Relaxed structures: P-3m1 Sm2O2S(0001) on P21/c Ba3P14(010)

10 cells of Sm2O2S(0001) on 2 of Ba3P14(010), with [1-100] along [100]; the film is strained by +2.7% and −3.1% in the plane and +0.3% along its normal. The learned potential PET-MAD placed the film on the substrate, for up to three pairs of terminations. DFT then relaxed up to 6 Å on each side of the interface, with the rest of the substrate held and the rest of the film rigid, and the same atoms of each slab alone.

The interface (18 Ba, 60 O, 84 P, 30 S and 60 Sm atoms), relaxed in r2SCAN+rVV10:
252
Lattice="6.5364 0 0 -0.1574 19.9707 0 0 0 53.76" pbc="T T F"
P 4.263 3.497 7.008
P 4.184 13.482 7.008
P 5.754 2.147 7.893
P 5.675 12.132 7.893
P 4.533 0.358 8.24
P 4.455 10.344 8.24
P 2.745 3.337 8.499
P 2.666 13.323 8.499
Ba 4.973 5.82 9.02
Ba 4.895 15.806 9.02
P 2.938 1.266 9.335
P 2.86 11.251 9.335
P 5.939 3.013 9.932
P 5.86 12.998 9.932
P 3.857 2.959 10.508
P 3.779 12.944 10.508
Ba 6.534 0.029 10.745
Ba 6.456 10.014 10.745
P 2.52 6.875 10.791
P 2.441 16.861 10.791
P 0.498 6.824 11.497
P 0.42 16.809 11.497
P 3.567 8.584 11.787
P 3.488 18.57 11.787
P 3.822 6.453 12.589
P 3.743 16.438 12.589
Ba 1.342 3.729 12.666
Ba 1.263 13.714 12.666
P 2.104 9.506 13.069
P 2.025 19.491 13.069
P 0.879 7.731 13.473
P 0.8 17.717 13.473
P 5.725 1.393 13.608
P 5.646 11.378 13.608
P 2.417 6.385 14.241
P 2.339 16.37 14.241
P 4.187 2.739 14.376
P 4.108 12.724 14.376
P 5.412 4.513 14.781
P 5.333 14.499 14.781
P 0.589 1.471 15.249
Ba 4.557 8.749 15.213
P 0.51 11.456 15.249
Ba 4.478 18.734 15.213
P 0.321 3.589 16.07
P 0.243 13.575 16.07
P 3.825 1.83 16.346
P 3.746 11.816 16.346
P 5.85 1.869 17.065
P 5.771 11.854 17.065
Ba 3.229 4.993 17.173
Ba 3.15 14.978 17.173
P 0.608 8.117 17.281
P 0.529 18.102 17.281
P 2.633 8.155 18
P 2.554 18.14 18
P 6.137 6.396 18.276
P 6.058 16.381 18.276
Ba 1.901 1.236 19.133
P 5.869 8.515 19.097
Ba 1.822 11.222 19.133
P 5.79 18.5 19.097
P 1.046 5.472 19.566
P 0.967 15.457 19.566
P 2.271 7.247 19.97
P 2.192 17.232 19.97
P 4.04 3.6 20.105
P 3.962 13.585 20.105
P 0.733 8.593 20.738
P 0.654 18.578 20.738
P 5.579 2.254 20.873
P 5.5 12.239 20.873
P 4.246 10.457 21.247
P 4.343 0.514 21.359
Ba 5.124 6.189 21.668
P 2.528 13.52 21.731
Ba 5.092 16.218 21.72
P 2.647 3.6 21.761
P 2.781 11.378 22.53
P 2.928 1.502 22.635
P 5.964 3.196 22.855
P 5.811 13.109 22.907
Ba 6.441 9.891 23.528
P 2.628 17.283 23.483
P 3.947 3.237 23.601
P 3.76 13.081 23.58
Ba 0.149 0.043 23.65
P 2.716 7.288 23.738
P 0.626 16.937 24.181
P 0.66 6.883 24.269
P 3.607 18.748 24.878
P 3.407 9.031 25.008
P 3.925 16.56 25.202
P 3.88 6.919 25.61
Ba 1.088 13.32 25.852
P 2.057 19.427 26.201
Ba 6.154 4.393 26.337
P 0.722 7.628 26.308
P 1.745 9.605 26.27
P 0.906 17.552 26.269
P 2.444 16.045 26.649
P 2.383 6.444 27.085
O 4.809 5.365 28.246
O 0.856 12.5 28.47
O 0.891 4.037 28.616
O 4.22 2.192 28.654
O 0.848 0.289 28.839
O 4.096 10.441 28.764
O 4.122 14.218 28.824
O 4.078 18.229 28.873
O 0.698 8.421 29.025
O 0.747 16.202 28.995
Sm 3.105 0.206 29.196
Sm 3.161 4.131 29.205
Sm 2.893 8.55 29.267
Sm 6.249 18.236 29.344
Sm 6.443 6.232 29.442
Sm 6.24 10.375 29.376
Sm 3.019 12.376 29.415
Sm 3.008 16.279 29.423
Sm 6.367 2.179 29.503
Sm 6.26 14.324 29.53
S 2.107 6.263 31.162
S 5.137 8.264 31.194
S 5.255 0.266 31.3
S 2.057 2.28 31.265
S 5.274 4.295 31.276
S 1.92 10.348 31.253
S 5.213 12.257 31.298
S 1.932 14.228 31.325
S 5.155 16.259 31.344
S 1.881 18.277 31.283
Sm 0.944 0.281 33.152
Sm 4.194 2.27 33.165
Sm 0.92 4.259 33.155
Sm 4.165 6.263 33.162
Sm 0.873 8.272 33.158
Sm 4.126 10.275 33.174
Sm 0.847 12.288 33.188
Sm 4.101 14.285 33.188
Sm 0.817 16.286 33.17
Sm 4.063 18.27 33.164
O 3.158 0.283 33.77
O 6.41 2.28 33.77
O 3.126 4.277 33.77
O 6.379 6.275 33.77
O 3.095 8.272 33.77
O 6.347 10.269 33.77
O 3.063 12.266 33.77
O 6.316 14.263 33.77
O 3.032 16.26 33.77
O 6.284 18.257 33.77
O 0.928 0.288 35.504
O 4.181 2.285 35.504
O 0.897 4.282 35.504
O 4.149 6.279 35.504
O 0.865 8.276 35.504
O 4.118 10.273 35.504
O 0.834 12.27 35.504
O 4.086 14.267 35.504
O 0.802 16.265 35.504
O 4.055 18.262 35.504
Sm 3.131 0.286 36.112
Sm 6.384 2.283 36.112
Sm 3.1 4.28 36.112
Sm 6.352 6.277 36.112
Sm 3.068 8.274 36.112
Sm 6.321 10.271 36.112
Sm 3.037 12.268 36.112
Sm 6.289 14.265 36.112
Sm 3.006 16.262 36.112
Sm 6.258 18.259 36.112
S 5.311 0.285 38.006
S 2.027 2.283 38.006
S 5.279 4.28 38.006
S 1.995 6.277 38.006
S 5.248 8.274 38.006
S 1.964 10.271 38.006
S 5.216 12.268 38.006
S 1.932 14.265 38.006
S 5.185 16.262 38.006
S 1.901 18.259 38.006
Sm 0.954 0.287 39.9
Sm 4.207 2.284 39.9
Sm 0.923 4.281 39.9
Sm 4.175 6.278 39.9
Sm 0.891 8.275 39.9
Sm 4.144 10.272 39.9
Sm 0.86 12.269 39.9
Sm 4.112 14.266 39.9
Sm 0.828 16.263 39.9
Sm 4.081 18.261 39.9
O 3.158 0.283 40.507
O 6.41 2.28 40.507
O 3.126 4.277 40.507
O 6.379 6.275 40.507
O 3.095 8.272 40.507
O 6.347 10.269 40.507
O 3.063 12.266 40.507
O 6.316 14.263 40.507
O 3.032 16.26 40.507
O 6.284 18.257 40.507
O 0.928 0.288 42.242
O 4.181 2.285 42.242
O 0.897 4.282 42.242
O 4.149 6.279 42.242
O 0.865 8.276 42.242
O 4.118 10.273 42.242
O 0.834 12.27 42.242
O 4.086 14.267 42.242
O 0.802 16.265 42.242
O 4.055 18.262 42.242
Sm 3.134 0.288 42.781
Sm 6.386 2.285 42.781
Sm 3.102 4.282 42.781
Sm 6.355 6.279 42.781
Sm 3.071 8.276 42.781
Sm 6.323 10.273 42.781
Sm 3.039 12.271 42.781
Sm 6.292 14.268 42.781
Sm 3.008 16.265 42.781
Sm 6.26 18.262 42.781
S 5.3 0.29 44.632
S 2.016 2.287 44.632
S 5.268 4.284 44.632
S 1.984 6.281 44.632
S 5.237 8.278 44.632
S 1.953 10.275 44.632
S 5.205 12.272 44.632
S 1.921 14.27 44.632
S 5.174 16.267 44.632
S 1.89 18.264 44.632
Sm 0.93 0.298 46.485
Sm 4.182 2.295 46.485
Sm 0.898 4.292 46.485
Sm 4.151 6.289 46.485
Sm 0.867 8.287 46.485
Sm 4.119 10.284 46.485
Sm 0.836 12.281 46.485
Sm 4.088 14.278 46.485
Sm 0.804 16.275 46.485
Sm 4.057 18.272 46.485
O 3.111 0.298 47.046
O 6.363 2.295 47.046
O 3.079 4.292 47.046
O 6.332 6.289 47.046
O 3.048 8.286 47.046
O 6.3 10.283 47.046
O 3.016 12.28 47.046
O 6.269 14.278 47.046
O 2.985 16.275 47.046
O 6.237 18.272 47.046

The strained slab of P-3m1 Sm2O2S(0001) alone (60 O, 30 S and 60 Sm atoms), relaxed in r2SCAN+rVV10:
150
Lattice="6.5364 0 0 -0.1574 19.9707 0 0 0 32" pbc="T T F"
O 0.806 0.374 6.782
O 4.058 2.372 6.782
O 0.773 4.368 6.782
O 4.027 6.365 6.782
O 0.742 8.363 6.782
O 3.995 10.359 6.782
O 0.712 12.356 6.782
O 3.964 14.353 6.782
O 0.68 16.351 6.782
O 3.932 18.348 6.782
Sm 2.998 0.374 7.376
Sm 6.251 2.372 7.376
Sm 2.967 4.368 7.376
Sm 6.219 6.365 7.376
Sm 2.936 8.362 7.376
Sm 6.189 10.359 7.375
Sm 2.904 12.356 7.375
Sm 6.156 14.353 7.376
Sm 2.872 16.351 7.376
Sm 6.125 18.348 7.376
S 5.184 0.375 9.271
S 1.9 2.372 9.271
S 5.152 4.368 9.271
S 1.868 6.365 9.271
S 5.121 8.363 9.271
S 1.837 10.36 9.271
S 5.09 12.357 9.271
S 1.806 14.354 9.271
S 5.058 16.351 9.271
S 1.774 18.348 9.271
Sm 0.83 0.375 11.163
Sm 4.082 2.372 11.163
Sm 0.798 4.369 11.163
Sm 4.051 6.366 11.163
Sm 0.767 8.364 11.163
Sm 4.019 10.36 11.163
Sm 0.736 12.357 11.163
Sm 3.988 14.354 11.163
Sm 0.704 16.351 11.163
Sm 3.956 18.348 11.163
O 3.043 0.371 11.764
O 6.296 2.368 11.764
O 3.012 4.365 11.764
O 6.264 6.363 11.764
O 2.98 8.36 11.764
O 6.233 10.357 11.764
O 2.949 12.354 11.764
O 6.201 14.351 11.764
O 2.917 16.348 11.764
O 6.17 18.345 11.764
O 0.813 0.376 13.499
O 4.066 2.373 13.499
O 0.782 4.37 13.499
O 4.035 6.367 13.499
O 0.751 8.364 13.499
O 4.003 10.361 13.499
O 0.719 12.358 13.499
O 3.972 14.355 13.499
O 0.688 16.352 13.499
O 3.94 18.35 13.499
Sm 3.017 0.374 14.106
Sm 6.269 2.371 14.106
Sm 2.985 4.368 14.106
Sm 6.238 6.365 14.106
Sm 2.954 8.362 14.106
Sm 6.206 10.359 14.106
Sm 2.922 12.356 14.106
Sm 6.175 14.353 14.106
Sm 2.891 16.35 14.106
Sm 6.144 18.347 14.106
S 5.196 0.373 16
S 1.912 2.37 16
S 5.165 4.368 16
S 1.881 6.365 16
S 5.133 8.362 16
S 1.849 10.359 16
S 5.102 12.356 16
S 1.818 14.353 16
S 5.07 16.35 16
S 1.786 18.347 16
Sm 0.84 0.375 17.895
Sm 4.092 2.372 17.895
Sm 0.808 4.369 17.895
Sm 4.061 6.366 17.895
Sm 0.777 8.363 17.895
Sm 4.029 10.36 17.895
Sm 0.745 12.357 17.895
Sm 3.998 14.354 17.895
Sm 0.714 16.351 17.895
Sm 3.966 18.349 17.895
O 3.043 0.371 18.502
O 6.296 2.368 18.502
O 3.012 4.365 18.502
O 6.264 6.363 18.502
O 2.98 8.36 18.502
O 6.233 10.357 18.502
O 2.949 12.354 18.502
O 6.201 14.351 18.502
O 2.917 16.348 18.502
O 6.17 18.345 18.502
O 0.813 0.376 20.237
O 4.066 2.373 20.237
O 0.782 4.37 20.237
O 4.035 6.367 20.237
O 0.751 8.364 20.237
O 4.003 10.361 20.237
O 0.719 12.358 20.237
O 3.972 14.355 20.237
O 0.688 16.352 20.237
O 3.94 18.35 20.237
Sm 3.019 0.376 20.775
Sm 6.272 2.373 20.775
Sm 2.988 4.37 20.775
Sm 6.24 6.367 20.775
Sm 2.956 8.364 20.775
Sm 6.209 10.361 20.775
Sm 2.925 12.358 20.775
Sm 6.177 14.356 20.775
Sm 2.893 16.353 20.775
Sm 6.146 18.35 20.775
S 5.185 0.378 22.627
S 1.901 2.375 22.627
S 5.154 4.372 22.627
S 1.87 6.369 22.627
S 5.122 8.366 22.627
S 1.838 10.363 22.627
S 5.091 12.36 22.627
S 1.807 14.357 22.627
S 5.059 16.355 22.627
S 1.775 18.352 22.627
Sm 0.815 0.386 24.48
Sm 4.068 2.383 24.48
Sm 0.784 4.38 24.48
Sm 4.036 6.377 24.48
Sm 0.752 8.374 24.48
Sm 4.005 10.371 24.48
Sm 0.721 12.369 24.48
Sm 3.973 14.366 24.48
Sm 0.69 16.363 24.48
Sm 3.942 18.36 24.48
O 2.996 0.386 25.04
O 6.249 2.383 25.04
O 2.965 4.38 25.04
O 6.217 6.377 25.04
O 2.933 8.374 25.04
O 6.186 10.371 25.04
O 2.902 12.368 25.04
O 6.154 14.366 25.04
O 2.87 16.363 25.04
O 6.123 18.36 25.04
